Relaxed structures from a DFT study of the aqueous cleavage of the Si-N bond of SiH(OH)2-NHSiH3 (a cluster model of silicon nitride) by F⁻; 3 further explicit waters

They can include metastable forms and fragments. Learned potentials proposed many of the starting structures.

The reactants' complex (1 F, 13 H, 1 N, 5 O and 2 Si atoms, charge -1, singlet), relaxed in B3LYP-D4 in a continuum of water:
22
pbc="F F F"
O 0.733 0.398 -1.76
Si 0.314 1.637 -0.767
O 1.247 1.82 0.558
N -1.34 1.362 -0.308
Si -2.593 0.75 -1.354
F 1.455 -0.037 2.273
O 0.588 -2.045 -0.629
O -0.879 -0.985 1.529
O 2.87 -1.713 0.899
H 0.674 -0.53 -1.398
H 0.497 2.868 -1.561
H 1.323 1.088 1.253
H -1.686 1.998 0.416
H -2.652 1.462 -2.66
H -3.89 0.918 -0.657
H -2.366 -0.688 -1.638
H 1.456 -2.054 -0.157
H -0.046 -1.822 0.091
H -0.016 -0.674 1.912
H -1.172 -0.216 0.998
H 2.37 -1.079 1.49
H 3.113 -2.458 1.469

The products' complex (1 F, 13 H, 1 N, 5 O and 2 Si atoms, charge -1, singlet), relaxed in B3LYP-D4 in a continuum of water:
22
pbc="F F F"
O 1.628 -0.331 -0.911
Si 2.318 -0.818 0.426
O 1.375 -1.693 1.448
N -1.306 -1.034 1.31
Si -1.513 0.596 1.892
F 2.816 0.49 1.297
O 0.955 2.192 -1.291
O -0.705 -1.246 -1.694
O -1.679 1.373 -1.828
H 0.22 -0.945 -1.42
H 3.565 -1.597 0.258
H 0.392 -1.487 1.448
H -1.87 -1.745 1.78
H -0.426 1.43 1.329
H -1.399 0.548 3.37
H -2.817 1.22 1.541
H 1.259 1.243 -1.145
H 1.432 2.491 -2.08
H -1.39 -1.171 0.297
H -0.591 -1.713 -2.534
H -0.803 1.786 -1.659
H -1.461 0.414 -1.832

An intermediate (1 F, 13 H, 1 N, 5 O and 2 Si atoms, charge -1, singlet), relaxed in B3LYP-D4 in a continuum of water:
22
pbc="F F F"
O 1.768 0.609 -0.627
Si 0.248 0.459 -1.379
O -0.413 1.806 -0.439
N -0.964 -0.629 -0.726
Si -1.419 -2.143 -1.433
F 0.879 -0.929 -2.307
O 0.347 -1.69 1.744
O -0.68 1.854 2.227
O 1.854 0.685 2.14
H 2.406 -0.043 -0.951
H 0.086 1.178 -2.673
H -0.007 2.654 -0.666
H -1.697 -0.176 -0.18
H -0.418 -3.215 -1.203
H -1.696 -2.084 -2.893
H -2.68 -2.565 -0.763
H 0.932 -0.948 2.008
H -0.082 -1.352 0.928
H -0.768 2.786 2.476
H -0.624 1.856 1.229
H 1.024 1.177 2.332
H 1.903 0.709 1.155

An intermediate (1 F, 13 H, 1 N, 5 O and 2 Si atoms, charge -1, singlet), relaxed in B3LYP-D4 in a continuum of water:
22
pbc="F F F"
O -1.873 0.17 1.68
Si -0.363 -0.57 1.669
O 1.002 0.344 1.677
N -0.543 -0.417 -0.374
Si -2.01 -1.144 -1.075
F -0.356 -0.779 3.372
O 2.133 1.283 -0.446
O -0.063 2.463 -1.14
O 2.187 -1.088 -1.495
H -2.253 0.253 2.567
H -0.269 -2.03 1.443
H 1.439 0.717 0.832
H -0.5 0.586 -0.631
H -2.423 -2.296 -0.244
H -1.709 -1.616 -2.448
H -3.069 -0.115 -1.119
H 0.313 -0.829 -0.782
H 2.273 -0.155 -1.096
H -0.347 3.021 -0.402
H 0.851 2.105 -0.868
H 2.945 1.772 -0.253
H 2.634 -1.673 -0.867

A reactant or product on its own (7 H, 1 N, 2 O and 2 Si atoms, singlet), relaxed in B3LYP-D4 in a continuum of water:
12
pbc="F F F"
O 0.982 -0.563 -2.24
Si -0.048 -0.75 -0.965
O -1.412 0.172 -1.075
N 0.648 -0.229 0.505
Si -0.038 0.747 1.766
H 1.426 0.293 -2.352
H -0.391 -2.183 -1.034
H -2.083 -0.057 -1.736
H 1.61 -0.528 0.67
H -1.376 0.244 2.165
H -0.198 2.17 1.367
H 0.881 0.684 2.928
